Relaxed structures from a DFT study of the aqueous cleavage of the Si-Si bond of SiH(OSiH3)2-SiH3 (a cluster model of silicon's native oxide) by F⁻; 3 further explicit waters

They can include metastable forms and fragments. Learned potentials proposed many of the starting structures.

The reactants' complex (1 F, 16 H, 5 O and 4 Si atoms, charge -1, singlet), relaxed in B3LYP-D4 in a continuum of water:
26
pbc="F F F"
Si 4.266 -0.386 -0.32
O 2.972 -0.222 0.675
Si 1.339 0.162 0.523
O 1.4 1.394 -0.586
Si 0.336 2.35 -1.402
Si 0.327 -1.788 -0.275
F -0.97 0.639 0.404
O -4.105 -1.306 1.14
O -3.037 0.075 -1.069
O -1.999 -0.19 2.641
H 5.283 -1.217 0.369
H 4.859 0.937 -0.64
H 3.874 -1.049 -1.592
H 1.033 0.614 1.894
H -0.584 1.569 -2.259
H -0.424 3.252 -0.507
H 1.174 3.197 -2.291
H 1.322 -2.871 -0.536
H -0.655 -2.336 0.698
H -0.38 -1.539 -1.56
H -3.435 -0.965 1.773
H -3.827 -0.891 0.293
H -2.212 0.303 -0.557
H -2.73 -0.496 -1.789
H -2.25 0.588 3.161
H -1.579 0.175 1.812

The products' complex (1 F, 16 H, 5 O and 4 Si atoms, charge -1, singlet), relaxed in B3LYP-D4 in a continuum of water:
26
pbc="F F F"
Si 0.509 1.342 -1.553
O -0.06 0.053 -0.718
Si 0.663 -0.804 0.647
O 1.43 0.595 1.171
Si 2.494 0.936 2.374
Si -2.728 1.607 0.786
F 1.352 -1.691 2.021
O 0.124 -2.906 -2.554
O -2.103 -1.262 -1.909
O 1.529 -1.804 -0.408
H 1.947 1.193 -1.904
H -0.267 1.44 -2.816
H 0.343 2.622 -0.819
H -0.676 -1.194 1.138
H 2.848 2.372 2.241
H 1.901 0.725 3.719
H 3.74 0.137 2.262
H -1.488 1.826 1.566
H -3.821 2.42 1.38
H -2.53 2.034 -0.619
H -3.116 0.178 0.831
H 0.673 -2.541 -1.824
H -1.414 -0.744 -1.419
H -0.733 -2.448 -2.43
H -2.681 -1.622 -1.22
H 2.065 -2.462 0.057

An intermediate (1 F, 16 H, 5 O and 4 Si atoms, charge -1, singlet), relaxed in B3LYP-D4 in a continuum of water:
26
pbc="F F F"
Si 0.833 -1.614 -3.133
O 1.035 -0.595 -1.861
Si 0.308 -0.429 -0.353
O 1.169 1.098 -0.009
Si 1.69 2.277 -1.018
Si -1.832 0.558 -0.363
F -0.575 -2.022 -0.612
O -1.184 -0.35 3.331
O 0.681 1.562 2.616
O -1.401 -2.787 1.928
H 1.249 -3.001 -2.809
H -0.57 -1.628 -3.615
H 1.701 -1.111 -4.227
H 0.956 -1.078 0.812
H 2.947 1.906 -1.72
H 0.668 2.61 -2.047
H 1.955 3.496 -0.211
H -1.853 1.999 0.027
H -2.808 -0.139 0.522
H -2.409 0.491 -1.741
H -2.037 0.101 3.245
H -0.515 0.325 3.056
H 0.928 1.436 1.664
H 1.501 1.413 3.11
H -1.302 -1.93 2.399
H -1.135 -2.588 1.008

An intermediate (1 F, 16 H, 5 O and 4 Si atoms, charge -1, singlet), relaxed in B3LYP-D4 in a continuum of water:
26
pbc="F F F"
Si -1.258 -1.83 -2.975
O -0.924 -1.968 -1.363
Si -0.271 -1.482 0.028
O -1.068 -0.23 0.681
Si -1.919 1.164 0.386
Si 1.507 1.265 -1.821
F -0.489 -2.704 1.064
O -0.587 -0.468 3.707
O 2.043 -0.149 2.906
O 1.985 2.107 1.368
H -2.048 -3.026 -3.349
H 0 -1.798 -3.753
H -2.052 -0.608 -3.227
H 1.171 -1.263 -0.048
H -2.954 1.262 1.44
H -2.556 1.092 -0.947
H -1.011 2.328 0.466
H 0.11 0.647 -1.906
H 1.363 2.159 -3.053
H 2.23 0.114 -2.518
H -1.054 -0.486 2.857
H 0.359 -0.369 3.444
H 2.036 0.648 2.315
H 2.321 -0.882 2.336
H 1.168 2.588 1.574
H 1.898 1.89 0.386

An intermediate (1 F, 16 H, 5 O and 4 Si atoms, charge -1, singlet), relaxed in B3LYP-D4 in a continuum of water:
26
pbc="F F F"
Si 1.358 -1.707 -1.586
O 0.295 -1.513 -0.353
Si 0.174 -1.479 1.283
O 1.222 -0.491 2.073
Si 1.316 0.911 2.926
Si 0.697 2.203 -1.089
F 1.037 -2.892 1.579
O -3.321 -0.474 -0.185
O -2.045 0.597 -2.34
O -1.014 0.228 1.025
H 0.96 -0.822 -2.704
H 1.328 -3.116 -2.053
H 2.736 -1.373 -1.151
H -1.06 -1.954 1.918
H 0.252 0.966 3.958
H 1.202 2.092 2.04
H 2.641 0.929 3.591
H 0.97 3.592 -0.525
H 0.976 2.527 -2.554
H 2.046 1.574 -0.766
H -2.943 -0.171 -1.05
H -3.379 -1.44 -0.258
H -1.607 -0.048 -2.917
H -1.298 1.042 -1.858
H -1.907 -0.033 0.666
H -0.637 0.849 0.329
